Relaxed structures from a DFT study of interstitial H near the interface of HfO2 on Si(001)

They can include metastable forms and reference structures, such as a clean host or a free molecule. Learned potentials proposed many of the starting structures, and made any amorphous part.

A periodic cell (H5Hf39O90Si104, charge -1), relaxed in r2SCAN:
238
Lattice="10.8885 0 0 0 10.8885 0 -0.3885 -0.5417 31.6355" pbc="T T T"
O 1.341 9.359 0.158
O 1.193 4.157 0.279
Si 7.649 8.399 0.385
Si 0.166 10.485 0.389
Si 5.38 10.735 0.431
Si 2.407 3.081 0.541
Si 10.868 5.199 0.643
Si 7.454 3.188 0.737
Si 5.837 4.982 0.719
Si 2.404 8.23 0.684
Si 1.236 1.322 1.672
Si 9.336 9.489 1.696
Si 6.547 1.352 1.854
Si 9.308 4.039 1.926
Si 3.981 4.115 1.923
Si 6.701 6.807 1.891
Si 3.939 9.517 1.871
Si 1.144 6.758 1.96
Si 8.023 -0.008 3.114
Si 10.73 2.613 3.143
Si 2.555 0.025 3.17
Si 5.286 8.137 3.223
Si 10.636 8.162 3.2
Si 5.222 2.672 3.286
Si 2.59 5.453 3.266
Si 8.053 5.483 3.294
Si 9.361 1.315 4.544
Si 1.194 4.027 4.527
Si 1.162 9.534 4.519
Si 6.669 9.527 4.526
Si 3.875 1.327 4.625
Si 6.63 4.077 4.576
Si 3.914 6.818 4.618
Si 9.386 6.816 4.653
Si 5.292 -0.031 5.918
Si 10.703 -0.026 5.925
Si 8.006 2.7 5.908
Si 10.759 5.409 5.928
Si 2.521 8.18 5.92
Si 7.989 8.179 5.945
Si 2.525 2.706 5.952
Si 5.269 5.429 5.952
Si 1.163 1.344 7.292
Si 6.639 1.342 7.289
Si 3.901 4.067 7.312
Si 9.368 4.063 7.269
Si 1.203 6.785 7.307
Si 6.633 6.808 7.291
Si 3.91 9.513 7.276
Si 9.351 9.516 7.315
Si 2.55 -0.009 8.622
Si 8.011 5.439 8.615
Si 5.252 8.146 8.646
Si 7.988 -0.014 8.676
Si 5.273 2.699 8.658
Si 10.708 2.713 8.652
Si 2.555 5.43 8.687
Si 10.709 8.142 8.662
Si 3.882 1.338 10.012
Si 9.356 1.364 10.02
Si 1.177 4.056 10.038
Si 6.654 4.094 9.979
Si 3.931 6.787 10.041
Si 9.351 6.769 10.023
Si 1.207 9.518 9.989
Si 6.596 9.505 10.021
Si -0.132 0.01 11.345
Si 5.222 -0.02 11.381
Si 2.538 2.69 11.403
Si 8.005 2.759 11.354
Si 5.298 5.404 11.384
Si 10.716 5.423 11.404
Si 7.94 8.103 11.361
Si 2.555 8.164 11.364
Si 6.564 1.442 12.643
Si 9.347 9.512 12.589
Si 3.93 4.044 12.74
Si 1.236 6.783 12.724
Si 1.188 1.341 12.808
Si 9.363 4.068 12.791
Si 6.619 6.741 12.806
Si 3.87 9.504 12.783
Si 7.984 0.065 13.818
Si 10.682 8.161 13.956
Si 2.634 5.432 14.102
Si 5.209 8.104 14.129
Si 2.542 -0.018 14.203
Si 5.244 2.693 14.163
Si -0.124 2.758 14.183
Si 7.99 5.375 14.199
Si 6.668 9.61 15.149
Si 9.242 1.342 15.308
Si 9.46 6.774 15.403
Si 1.108 9.436 15.428
Si 1.329 4.1 15.535
Si 3.915 1.32 15.61
Si 6.583 4.039 15.601
Si 3.922 6.748 15.626
Si 8.096 8.345 16.419
Si 10.31 -0.282 16.56
Si 1.981 7.638 16.647
Si 0.343 5.882 16.698
Si 5.537 0.001 16.75
Si 7.671 2.311 16.784
Si 2.738 2.837 17.01
H 1.405 1.766 17.054
Si 5.094 5.188 17.08
O 9.156 9.479 17.185
O 6.63 1.121 17.318
O 6.969 7.646 17.317
O 3.974 4.036 17.428
H 8.371 2.854 17.975
O 5.012 9.91 17.981
O 10.522 0.381 18.051
H 2.165 8.068 18.052
O -0.001 5.442 18.217
O 5.704 5.742 18.514
O 2.685 2.498 18.654
Hf 5.965 7.967 19.025
Hf 1.054 1.429 19.291
Hf 9.222 10.22 19.313
O 7.706 8.961 19.41
O 1.713 10.344 19.485
O 3.903 7.88 19.579
O 10.621 2.838 19.742
Hf 3.694 9.995 19.715
O 8.596 6.14 19.841
O 8.097 0.897 19.87
Hf 10.141 4.85 19.95
O 5.999 3.011 20.014
O 4.363 1.025 20.079
Hf 3.971 3.173 20.211
O 10.119 8.729 20.3
Hf 6.839 4.93 20.428
O 2.509 4.595 20.526
O 8.535 3.763 20.634
O 5.495 9.681 20.647
O 10.516 0.377 20.747
O 6.524 7.094 20.725
Hf 6.286 0.84 20.81
O 2.052 1.952 21.088
O 4.843 5.062 21.071
Hf 3.331 6.603 21.133
Hf 8.383 7.825 21.144
Hf 9.249 1.999 21.349
O 0.348 5.268 21.541
Hf 0.853 9.61 21.456
O 1.52 7.651 21.567
O 2.933 10.05 21.632
O 7.61 9.944 21.891
O 7.344 1.939 22.181
O 4.047 2.884 22.269
Hf 1.673 3.787 22.27
O 4.429 7.655 22.333
O 9.15 6.355 22.414
O 6.926 4.934 22.489
O -0.218 2.824 22.56
O 5.262 0.466 22.676
Hf 3.205 0.891 22.687
O 10.19 8.743 22.843
Hf 5.69 9.102 22.758
O 3.052 5.437 22.947
Hf 0.175 6.772 22.981
Hf 5.034 4.529 23.216
O 7.417 7.969 23.218
O 1.068 -0.261 23.27
O 9.245 0.759 23.39
O 2.054 2.245 23.695
Hf 8.628 9.758 23.701
Hf 7.845 6.016 24.002
Hf 0.221 1.478 24.083
Hf 6.79 1.492 24.078
O 0.87 5.046 24.058
O 1.648 7.729 24.344
O 6.032 3.261 24.408
O 3.313 -0.257 24.472
O 5.739 5.997 24.51
O 6.684 10.358 24.469
O 9.945 6.665 24.832
O 4.971 8.584 24.755
Hf 2.625 5.989 24.939
O 3.678 4.238 25.098
O 8.554 4.434 25.207
Hf 1.674 9.591 25.233
O 0.251 2.863 25.539
O 5.128 1.352 25.579
O 8.888 9.625 25.695
O 0.742 0.405 25.801
O 8.013 1.522 25.753
Hf 10.523 4.809 25.755
O 7.658 7.06 25.831
Hf 4.8 10.286 25.868
Hf 5.68 7.255 26.095
Hf 4.379 2.993 26.414
O 1.414 5.651 26.544
O 3.665 6.828 26.492
Hf 9.423 7.779 26.555
O 0.363 8.71 26.733
Hf 7.793 3.297 26.82
O 3.07 9.488 26.772
O 5.933 4.198 26.897
O 6.239 9.205 27.049
Hf 8.015 -0.126 27.282
O 2.506 2.7 27.349
Hf 0.478 1.831 27.354
O 9.767 3.382 27.352
O 9.897 5.997 27.505
O 4.501 0.341 27.924
O 9.824 0.497 27.859
O 7.096 1.711 27.995
Hf 2.321 6.664 28.105
O 6.122 6.741 28.116
O 8.9 8.899 28.206
O 1.44 0.224 28.551
O 7.826 4.334 28.735
O 3.669 5.3 28.691
Hf -0.063 9.722 28.674
O 4.734 2.962 28.774
Hf 3.131 9.931 28.77
Hf 5.858 4.896 28.876
Hf 10.077 4.628 29.009
O 1.658 8.462 28.994
O 0.524 2.98 29.091
O 6.955 -0.426 29.181
Hf 2.499 3.629 29.157
O 1.193 5.371 29.183
Hf 6.394 8.497 29.165
Hf 5.643 1.173 29.264
O 4.419 8.491 29.269
O 7.507 7.378 30.496
O 10.213 10.236 30.509
O 4.464 0.014 30.664
O 2.775 2.439 30.743
O 5.374 4.875 30.8
H 7.279 2.303 30.895
O 9.768 5.12 30.911
H 2.667 7.005 31.167
O 6.112 9.046 31.598

A periodic cell (H5Hf39O90Si104, charge -1), relaxed in r2SCAN:
238
Lattice="10.8885 0 0 0 10.8885 0 -0.3885 -0.5417 31.6355" pbc="T T T"
O 1.344 9.35 0.146
O 1.198 4.147 0.268
Si 7.65 8.384 0.376
Si 0.17 10.477 0.384
Si 5.378 10.718 0.423
Si 2.413 3.072 0.533
Si 10.875 5.19 0.64
Si 7.457 3.18 0.726
Si 5.838 4.973 0.711
Si 2.406 8.22 0.676
Si 1.241 1.313 1.665
Si 9.338 9.478 1.685
Si 6.549 1.341 1.84
Si 9.312 4.029 1.917
Si 3.983 4.106 1.915
Si 6.703 6.796 1.884
Si 3.94 9.505 1.866
Si 1.149 6.749 1.955
Si 8.026 -0.017 3.103
Si 10.735 2.605 3.135
Si 2.559 0.017 3.163
Si 5.291 8.128 3.216
Si 10.638 8.154 3.192
Si 5.227 2.663 3.275
Si 2.595 5.445 3.259
Si 8.058 5.474 3.287
Si 9.364 1.307 4.534
Si 1.199 4.019 4.52
Si 1.164 9.527 4.511
Si 6.674 9.519 4.517
Si 3.881 1.319 4.616
Si 6.634 4.069 4.567
Si 3.918 6.81 4.611
Si 9.39 6.808 4.645
Si 5.298 -0.037 5.908
Si 10.707 -0.032 5.916
Si 2.533 2.699 5.944
Si 8.012 2.693 5.898
Si 5.274 5.424 5.944
Si 10.765 5.403 5.919
Si 2.526 8.174 5.91
Si 7.994 8.173 5.937
Si 1.168 1.338 7.282
Si 6.645 1.336 7.28
Si 3.906 4.062 7.304
Si 9.373 4.057 7.26
Si 1.209 6.78 7.297
Si 6.637 6.802 7.282
Si 3.915 9.507 7.264
Si 9.356 9.511 7.308
Si 2.557 -0.014 8.61
Si 5.284 2.699 8.648
Si 10.715 2.708 8.642
Si 8.018 5.435 8.606
Si 5.257 8.142 8.636
Si 7.993 -0.019 8.669
Si 2.558 5.424 8.679
Si 10.716 8.136 8.652
Si 3.889 1.34 9.993
Si 9.364 1.36 10.011
Si 1.174 4.057 10.033
Si 6.669 4.089 9.974
Si 3.938 6.778 10.029
Si 9.356 6.765 10.014
Si 1.215 9.511 9.978
Si 6.6 9.5 10.013
Si -0.128 0.001 11.333
Si 2.559 8.152 11.349
Si 5.23 -0.011 11.364
Si 2.545 2.691 11.385
Si 8.027 2.759 11.353
Si 5.311 5.403 11.373
Si 10.707 5.417 11.408
Si 7.945 8.095 11.351
Si 6.578 1.447 12.63
Si 9.351 9.503 12.579
Si 3.945 4.034 12.72
Si 1.234 6.778 12.716
Si 3.881 9.501 12.749
Si 1.191 1.343 12.785
Si 9.354 4.077 12.823
Si 6.639 6.727 12.801
Si 7.996 0.067 13.804
Si 10.671 8.145 13.953
Si 2.663 5.439 14.074
Si 5.223 8.106 14.088
Si 2.53 -0.04 14.158
Si -0.106 2.749 14.188
Si 5.293 2.73 14.151
Si 7.938 5.34 14.254
Si 6.694 9.591 15.128
Si 9.218 1.367 15.308
Si 9.463 6.744 15.408
Si 1.09 9.442 15.411
Si 3.977 1.265 15.508
Si 1.379 4.108 15.531
Si 3.941 6.766 15.586
Si 6.438 4.123 15.719
Si 8.116 8.339 16.417
Si 10.299 -0.261 16.541
Si 2 7.657 16.617
Si 5.564 -0.022 16.731
Si 0.37 5.886 16.711
Si 7.619 2.353 16.759
Si 2.953 2.861 16.886
O 9.165 9.497 17.186
O 6.629 1.113 17.312
O 6.976 7.69 17.332
Si 4.769 5.313 17.396
O 4.151 3.715 17.712
O 10.573 0.418 18.021
H 8.355 2.85 17.954
H 2.218 8.105 18.012
O 5.01 9.899 17.959
H 3.5 5.863 18.088
O 2.259 2.183 18.195
O 0.002 5.433 18.222
O 5.833 5.76 18.602
Hf 5.995 7.996 19.046
Hf 9.227 10.223 19.297
O 7.731 8.972 19.422
Hf 0.975 1.366 19.46
O 1.666 10.267 19.548
O 3.928 7.918 19.592
Hf 3.681 9.999 19.681
O 10.579 2.834 19.79
O 8.085 0.893 19.881
O 4.329 1.068 19.922
Hf 10.126 4.856 19.948
O 8.598 6.165 19.857
O 5.991 3.004 20.071
Hf 3.957 3.159 20.153
O 10.135 8.736 20.28
Hf 6.836 4.971 20.424
O 2.48 4.523 20.472
O 8.508 3.781 20.638
O 5.494 9.742 20.617
O 10.474 0.362 20.793
Hf 6.25 0.913 20.765
O 6.536 7.156 20.793
O 4.814 5.056 21.037
O 2.092 1.952 21.055
Hf 3.337 6.596 21.092
Hf 8.418 7.846 21.178
Hf 9.213 2.016 21.366
O 0.354 5.262 21.533
Hf 0.865 9.561 21.463
O 1.522 7.629 21.567
O 2.955 10.072 21.628
O 7.634 9.881 21.891
O 7.324 1.943 22.182
O 4.048 2.877 22.227
Hf 1.676 3.786 22.263
O 4.406 7.652 22.31
O 9.144 6.321 22.424
O 6.897 4.938 22.491
O 5.261 0.472 22.641
O -0.217 2.811 22.558
Hf 3.223 0.871 22.717
Hf 5.71 9.078 22.714
O 10.163 8.707 22.821
O 3.036 5.425 22.913
Hf 0.167 6.746 22.988
Hf 5.017 4.514 23.197
O 1.052 -0.29 23.277
O 7.426 7.953 23.267
O 9.218 0.765 23.411
O 2.046 2.235 23.671
Hf 8.623 9.748 23.712
Hf 7.833 5.996 24.008
Hf 0.215 1.461 24.078
Hf 6.796 1.482 24.082
O 0.871 5.029 24.053
O 1.64 7.719 24.335
O 5.991 3.24 24.398
O 6.677 10.351 24.434
O 3.309 -0.258 24.476
O 5.719 5.981 24.508
O 4.975 8.577 24.734
O 9.945 6.648 24.838
Hf 2.628 5.983 24.926
O 3.662 4.225 25.075
O 8.555 4.407 25.206
Hf 1.668 9.574 25.24
O 0.254 2.847 25.532
O 5.136 1.33 25.581
O 8.868 9.604 25.705
O 0.743 0.394 25.797
O 8 1.505 25.768
Hf 10.525 4.794 25.755
O 7.656 7.017 25.852
Hf 4.804 10.265 25.863
Hf 5.679 7.247 26.083
Hf 4.39 2.988 26.387
O 1.421 5.644 26.532
O 3.666 6.82 26.479
Hf 9.416 7.76 26.561
O 0.358 8.7 26.723
Hf 7.805 3.282 26.838
O 3.073 9.474 26.768
O 5.944 4.179 26.889
O 6.24 9.191 27.041
Hf 8.018 -0.139 27.301
Hf 0.489 1.818 27.35
O 2.518 2.686 27.333
O 9.782 3.371 27.352
O 9.908 5.982 27.506
O 4.508 0.321 27.924
O 9.832 0.485 27.856
O 7.112 1.7 28.02
Hf 2.332 6.654 28.097
O 6.116 6.727 28.108
O 8.907 8.886 28.213
O 1.447 0.211 28.546
O 7.834 4.324 28.734
O 3.68 5.285 28.672
Hf -0.059 9.709 28.674
O 4.739 2.947 28.766
Hf 3.136 9.919 28.772
Hf 5.862 4.883 28.87
Hf 10.098 4.616 29.011
O 1.657 8.449 28.985
O 0.541 2.965 29.087
Hf 2.517 3.612 29.145
O 6.95 -0.448 29.18
O 1.208 5.357 29.175
Hf 6.384 8.476 29.164
Hf 5.642 1.16 29.266
O 4.407 8.461 29.259
O 7.501 7.358 30.487
O 10.218 10.233 30.504
O 4.455 -0.012 30.653
O 2.785 2.428 30.736
O 5.372 4.866 30.791
H 7.282 2.297 30.884
O 9.777 5.116 30.906
H 2.67 6.996 31.159
O 6.108 9.027 31.585

A periodic cell (H5Hf39O90Si104, net moment 1 μB), relaxed in r2SCAN:
238
Lattice="10.8885 0 0 0 10.8885 0 -0.3885 -0.5417 31.6355" pbc="T T T"
O 1.333 9.339 0.151
O 1.199 4.137 0.255
Si 7.632 8.366 0.371
Si 0.162 10.468 0.399
Si 5.349 10.691 0.425
Si 2.413 3.062 0.529
Si 10.875 5.174 0.645
Si 7.445 3.163 0.727
Si 5.83 4.96 0.715
Si 2.391 8.206 0.688
Si 1.242 1.302 1.673
Si 9.324 9.462 1.685
Si 6.534 1.32 1.834
Si 9.309 4.01 1.917
Si 3.978 4.091 1.923
Si 6.698 6.779 1.891
Si 3.927 9.483 1.884
Si 1.142 6.731 1.97
Si 8.014 -0.035 3.108
Si 10.732 2.59 3.145
Si 2.553 0.003 3.18
Si 5.288 8.108 3.231
Si 10.628 8.137 3.202
Si 5.22 2.642 3.282
Si 2.591 5.427 3.274
Si 8.057 5.455 3.293
Si 9.36 1.287 4.542
Si 1.197 4 4.537
Si 1.159 9.507 4.525
Si 6.671 9.5 4.534
Si 3.88 1.301 4.635
Si 6.634 4.046 4.577
Si 3.918 6.788 4.629
Si 9.388 6.787 4.661
Si 5.298 -0.058 5.929
Si 10.703 -0.052 5.932
Si 8.013 2.672 5.913
Si 10.766 5.383 5.94
Si 2.526 8.153 5.928
Si 2.531 2.68 5.964
Si 5.277 5.4 5.961
Si 7.994 8.153 5.955
Si 1.168 1.314 7.302
Si 6.65 1.313 7.301
Si 3.91 4.039 7.326
Si 9.378 4.032 7.282
Si 1.214 6.758 7.321
Si 6.641 6.779 7.304
Si 3.918 9.483 7.288
Si 9.359 9.489 7.329
Si 2.557 -0.04 8.633
Si 8.026 5.414 8.627
Si 7.998 -0.042 8.692
Si 5.286 2.672 8.67
Si 10.719 2.681 8.668
Si 2.57 5.405 8.705
Si 5.264 8.118 8.662
Si 10.722 8.115 8.676
Si 3.894 1.306 10.019
Si 9.372 1.328 10.043
Si 6.671 4.069 9.989
Si 9.368 6.741 10.041
Si 1.222 9.486 10.009
Si 6.612 9.475 10.041
Si 1.189 4.031 10.052
Si 3.948 6.76 10.066
Si -0.122 -0.033 11.367
Si 5.232 -0.049 11.388
Si 2.555 2.663 11.404
Si 8.025 2.738 11.362
Si 5.329 5.381 11.401
Si 10.736 5.4 11.422
Si 2.568 8.132 11.387
Si 7.964 8.075 11.377
Si 6.583 1.415 12.634
Si 9.368 9.464 12.627
Si 3.959 4.006 12.737
Si 1.208 1.313 12.809
Si 9.379 4.05 12.81
Si 1.259 6.745 12.758
Si 6.658 6.712 12.831
Si 3.893 9.471 12.801
Si 7.997 0.039 13.793
Si 10.701 8.103 13.991
Si 5.281 2.671 14.137
Si 2.675 5.398 14.089
Si 5.243 8.071 14.137
Si 2.553 -0.041 14.196
Si -0.116 2.715 14.177
Si 8.023 5.349 14.239
Si 6.693 9.596 15.141
Si 9.231 1.316 15.294
Si 1.114 9.427 15.426
Si 1.347 4.078 15.516
Si 9.488 6.737 15.488
Si 3.98 1.279 15.575
Si 6.598 3.999 15.612
Si 3.96 6.697 15.627
Si 8.116 8.345 16.417
Si 10.32 -0.283 16.532
Si 2.049 7.65 16.62
Si 5.573 -0.029 16.741
Si 0.455 5.901 16.673
Si 7.683 2.276 16.781
Si 2.935 2.943 16.878
Si 5.156 5.186 17.091
O 9.175 9.491 17.198
O 6.977 7.647 17.313
O 6.648 1.088 17.354
O 4.044 4 17.601
O 10.574 0.441 18.004
H 8.39 2.83 17.967
H 2.228 8.069 18.03
O 5.016 9.874 17.963
O 2.339 2.357 18.298
O 0.327 5.417 18.375
O 5.732 5.755 18.527
H 1.214 5.147 18.711
Hf 5.969 7.999 18.993
Hf 9.203 10.248 19.273
Hf 0.951 1.42 19.431
O 7.699 8.99 19.388
O 1.665 10.327 19.524
O 3.906 7.902 19.572
O 8.56 6.122 19.718
Hf 3.669 10.013 19.674
O 10.528 2.881 19.763
O 8.065 0.914 19.889
O 4.303 1.082 19.906
O 5.948 3.027 20.026
Hf 3.902 3.187 20.124
Hf 10.012 4.857 20.122
O 10.101 8.761 20.268
O 2.438 4.597 20.375
Hf 6.784 4.97 20.415
O 5.474 9.759 20.625
O 6.528 7.127 20.72
O 10.468 0.389 20.761
Hf 6.215 0.928 20.753
O 8.459 3.784 20.761
O 2.048 1.986 21.043
O 4.78 5.082 21.016
Hf 3.331 6.65 21.122
Hf 8.369 7.891 21.151
Hf 9.187 1.976 21.407
Hf 0.848 9.597 21.446
O 0.375 5.279 21.567
O 1.504 7.659 21.551
O 2.937 10.074 21.612
O 7.641 9.877 21.86
O 7.287 1.927 22.194
O 3.971 2.931 22.186
Hf 1.686 3.801 22.268
O 9.137 6.325 22.316
O 4.425 7.678 22.323
O -0.221 2.835 22.538
O 6.857 4.961 22.478
O 5.214 0.5 22.63
Hf 3.176 0.871 22.719
Hf 5.698 9.133 22.737
O 10.171 8.736 22.821
O 3.009 5.454 22.904
Hf 0.159 6.784 22.991
O 1.065 -0.227 23.235
Hf 4.982 4.553 23.197
O 7.424 7.96 23.224
O 9.234 0.775 23.367
O 2.037 2.269 23.678
Hf 8.621 9.765 23.707
Hf 7.824 6.014 23.987
Hf 0.207 1.497 24.081
Hf 6.753 1.494 24.105
O 0.856 5.055 24.061
O 1.623 7.749 24.321
O 5.89 3.233 24.376
O 6.68 10.358 24.377
O 3.293 -0.237 24.48
O 5.726 5.995 24.504
O 4.97 8.605 24.745
O 9.907 6.666 24.797
Hf 2.6 6.011 24.945
O 3.639 4.268 25.075
O 8.531 4.423 25.198
Hf 1.647 9.591 25.259
O 0.247 2.876 25.533
O 5.142 1.321 25.624
O 8.851 9.63 25.694
O 0.716 0.413 25.78
O 7.984 1.526 25.751
Hf 10.507 4.818 25.755
O 7.649 7.053 25.816
Hf 4.753 10.27 25.908
Hf 5.677 7.263 26.087
Hf 4.39 3.015 26.374
O 1.4 5.693 26.543
O 3.658 6.851 26.475
Hf 9.401 7.782 26.561
O 0.337 8.72 26.707
O 3.031 9.505 26.785
Hf 7.808 3.293 26.861
O 5.949 4.191 26.878
O 6.223 9.205 27.039
Hf 8.004 -0.132 27.314
O 2.517 2.701 27.326
Hf 0.484 1.837 27.356
O 9.785 3.398 27.352
O 9.883 6.004 27.494
O 9.816 0.509 27.855
O 4.489 0.311 27.956
O 7.1 1.699 28.02
Hf 2.356 6.689 28.121
O 6.124 6.735 28.099
O 8.895 8.907 28.202
O 1.43 0.231 28.542
O 4.742 2.951 28.747
O 7.829 4.327 28.738
O 3.689 5.29 28.661
Hf -0.076 9.732 28.687
Hf 3.114 9.942 28.834
Hf 5.86 4.891 28.878
Hf 10.112 4.643 29.017
O 1.625 8.474 28.991
O 0.543 2.986 29.081
Hf 2.521 3.623 29.145
O 6.928 -0.45 29.186
O 1.214 5.38 29.17
O 4.345 8.409 29.204
Hf 6.339 8.475 29.181
Hf 5.635 1.167 29.283
O 7.475 7.347 30.473
O 10.215 10.236 30.513
O 4.409 -0.063 30.634
O 2.789 2.425 30.726
O 5.363 4.854 30.79
H 7.254 2.282 30.877
O 9.784 5.116 30.908
H 2.655 6.99 31.164
O 6.07 8.997 31.555

A periodic cell (H5Hf39O90Si104, charge -1), relaxed in r2SCAN:
238
Lattice="10.8885 0 0 0 10.8885 0 -0.3885 -0.5417 31.6355" pbc="T T T"
O 1.212 4.143 0.248
O 1.336 9.337 0.153
Si 7.632 8.36 0.38
Si 0.169 10.47 0.415
Si 5.343 10.681 0.436
Si 2.422 3.064 0.542
Si 7.442 3.162 0.739
Si 5.831 4.961 0.727
Si -0.001 5.175 0.66
Si 2.391 8.206 0.708
Si 1.249 1.304 1.687
Si 9.325 9.461 1.693
Si 6.531 1.314 1.841
Si 9.315 4.009 1.924
Si 3.982 4.093 1.938
Si 6.701 6.778 1.903
Si 3.927 9.482 1.904
Si 1.145 6.73 1.99
Si 8.017 -0.037 3.117
Si 2.556 0.006 3.197
Si 10.735 2.59 3.156
Si 5.291 8.105 3.246
Si 10.627 8.137 3.215
Si 5.222 2.638 3.293
Si 2.596 5.428 3.291
Si 8.063 5.454 3.303
Si 1.161 9.508 4.541
Si 6.676 9.5 4.548
Si 9.364 1.285 4.556
Si 1.201 3.999 4.553
Si 6.64 4.044 4.588
Si 3.923 6.786 4.65
Si 3.883 1.301 4.655
Si 9.39 6.786 4.678
Si 5.302 -0.057 5.942
Si 10.705 -0.051 5.946
Si 8.02 2.669 5.925
Si 2.531 8.152 5.941
Si 2.536 2.679 5.98
Si 5.284 5.4 5.974
Si 10.77 5.385 5.952
Si 7.999 8.152 5.968
Si 1.172 1.312 7.318
Si 6.657 1.312 7.315
Si 3.917 4.039 7.341
Si 9.383 4.031 7.295
Si 1.22 6.757 7.335
Si 6.648 6.779 7.319
Si 3.924 9.482 7.302
Si 9.364 9.489 7.345
Si 2.564 -0.04 8.641
Si 8.033 5.415 8.636
Si 8.004 -0.04 8.701
Si 5.292 2.669 8.68
Si 10.722 2.681 8.678
Si 2.577 5.406 8.712
Si 5.269 8.117 8.671
Si 10.727 8.113 8.685
Si 3.899 1.305 10.031
Si 6.676 4.071 10
Si 1.229 9.485 10.02
Si 9.374 1.33 10.054
Si 1.196 4.032 10.062
Si 9.375 6.739 10.053
Si 3.954 6.759 10.076
Si 6.617 9.477 10.051
Si -0.117 -0.031 11.367
Si 5.237 -0.046 11.395
Si 2.561 2.659 11.412
Si 8.031 2.74 11.368
Si -0.141 5.401 11.428
Si 5.33 5.381 11.406
Si 2.578 8.131 11.392
Si 7.969 8.074 11.378
Si 6.584 1.42 12.642
Si 9.377 9.464 12.625
Si 3.961 4.006 12.75
Si 1.214 1.308 12.817
Si 9.391 4.05 12.816
Si 1.276 6.741 12.766
Si 6.66 6.712 12.834
Si 3.901 9.472 12.811
Si 8.004 0.038 13.78
Si 10.712 8.107 13.97
Si 5.283 2.672 14.143
Si 2.679 5.39 14.102
Si 5.245 8.067 14.145
Si 2.557 -0.047 14.2
Si -0.098 2.719 14.183
Si 8.036 5.361 14.227
Si 6.704 9.599 15.138
Si 9.238 1.313 15.282
Si 1.125 9.406 15.427
Si 1.343 4.095 15.547
Si 9.523 6.734 15.461
Si 3.982 1.275 15.585
Si 6.616 4.005 15.602
Si 3.953 6.697 15.643
Si 8.149 8.339 16.379
Si 10.334 10.6 16.504
Si 2.021 7.617 16.64
Si 5.594 -0.021 16.731
Si 7.698 2.279 16.763
Si 0.406 5.863 16.768
Si 2.952 2.958 16.878
Si 5.178 5.187 17.08
O 9.193 9.49 17.198
O 7.033 7.642 17.316
O 6.658 1.1 17.359
O 4.091 3.983 17.624
H 8.409 2.832 17.948
O 10.598 0.443 17.989
H 2.241 8.098 18.027
O 5.052 9.88 17.98
O 2.392 2.384 18.34
O 0.131 5.405 18.336
O 5.758 5.761 18.526
Hf 5.993 8.008 18.953
Hf 9.224 10.245 19.248
Hf 0.96 1.417 19.402
O 7.695 9.015 19.407
H 1.816 4.79 19.511
O 1.685 10.338 19.528
O 3.93 7.934 19.578
Hf 3.688 10.021 19.659
O 10.559 2.88 19.785
O 8.534 6.186 19.797
O 8.094 0.914 19.881
O 4.334 1.089 19.917
O 5.955 3.023 20.037
Hf 10.051 4.9 19.995
Hf 3.959 3.14 20.065
O 2.513 4.713 20.184
O 10.099 8.773 20.282
Hf 6.789 5.002 20.401
O 8.457 3.796 20.646
O 6.491 7.162 20.724
O 5.465 9.785 20.661
O 10.487 0.403 20.757
Hf 6.263 0.901 20.766
O 2.039 2.038 21.028
O 4.764 5.097 21.019
Hf 3.385 6.734 21.146
Hf 8.358 7.879 21.141
Hf 9.212 2.032 21.355
Hf 0.849 9.616 21.447
O 0.424 5.247 21.498
O 1.522 7.675 21.543
O 2.942 10.104 21.611
O 7.613 9.928 21.887
O 7.325 1.95 22.181
O 3.92 2.977 22.16
Hf 1.68 3.771 22.325
O 9.17 6.34 22.347
O 4.431 7.723 22.379
O 6.877 4.984 22.463
O 5.229 0.55 22.648
O -0.223 2.839 22.569
Hf 3.186 0.885 22.722
O 10.198 8.745 22.834
Hf 5.72 9.183 22.762
O 2.99 5.457 22.87
Hf 0.183 6.768 22.961
O 1.077 -0.214 23.24
Hf 4.993 4.57 23.178
O 7.437 7.973 23.214
O 9.227 0.774 23.394
O 2.03 2.269 23.699
Hf 8.639 9.76 23.707
O 0.861 5.04 24.049
Hf 7.845 6.021 23.989
Hf 0.186 1.482 24.098
Hf 6.795 1.507 24.095
O 5.897 3.23 24.323
O 1.643 7.749 24.312
O 6.684 10.375 24.394
O 3.319 -0.219 24.479
O 5.738 6.003 24.498
O 9.938 6.664 24.802
O 4.989 8.62 24.766
Hf 2.612 6.017 24.94
O 3.654 4.273 25.057
O 8.539 4.428 25.207
Hf 1.669 9.592 25.259
O 0.249 2.874 25.538
O 5.17 1.347 25.646
O 8.86 9.638 25.695
O 0.737 0.414 25.788
O 8 1.537 25.765
Hf 10.516 4.822 25.763
O 7.668 7.069 25.807
Hf 4.774 10.29 25.922
Hf 5.696 7.271 26.09
Hf 4.396 3.027 26.381
O 1.419 5.7 26.535
O 3.674 6.854 26.465
Hf 9.428 7.79 26.556
O 0.358 8.726 26.692
O 3.046 9.52 26.784
Hf 7.825 3.293 26.882
O 5.967 4.189 26.874
O 6.238 9.211 27.051
Hf 8.017 -0.135 27.327
O 2.532 2.709 27.331
Hf 0.499 1.841 27.365
O 9.803 3.41 27.362
O 9.899 6.013 27.498
O 9.831 0.517 27.86
O 4.508 0.309 27.97
O 7.121 1.696 28.041
Hf 2.389 6.702 28.125
O 6.14 6.736 28.1
O 8.923 8.915 28.2
O 1.446 0.239 28.547
O 3.711 5.287 28.649
O 7.842 4.33 28.746
Hf -0.063 9.739 28.703
O 4.761 2.949 28.751
Hf 3.126 9.95 28.848
Hf 5.875 4.891 28.889
Hf 10.138 4.656 29.029
O 1.629 8.481 28.986
O 0.562 2.994 29.086
O 6.938 -0.458 29.198
Hf 2.539 3.627 29.159
O 1.239 5.39 29.164
O 4.323 8.376 29.175
Hf 6.325 8.471 29.2
Hf 5.655 1.167 29.305
O 7.472 7.344 30.474
O 10.232 10.244 30.521
O 4.405 -0.09 30.624
O 2.802 2.427 30.733
O 5.369 4.856 30.794
H 7.236 2.28 30.88
O 9.807 5.125 30.912
H 2.654 6.992 31.179
O 6.057 8.982 31.543
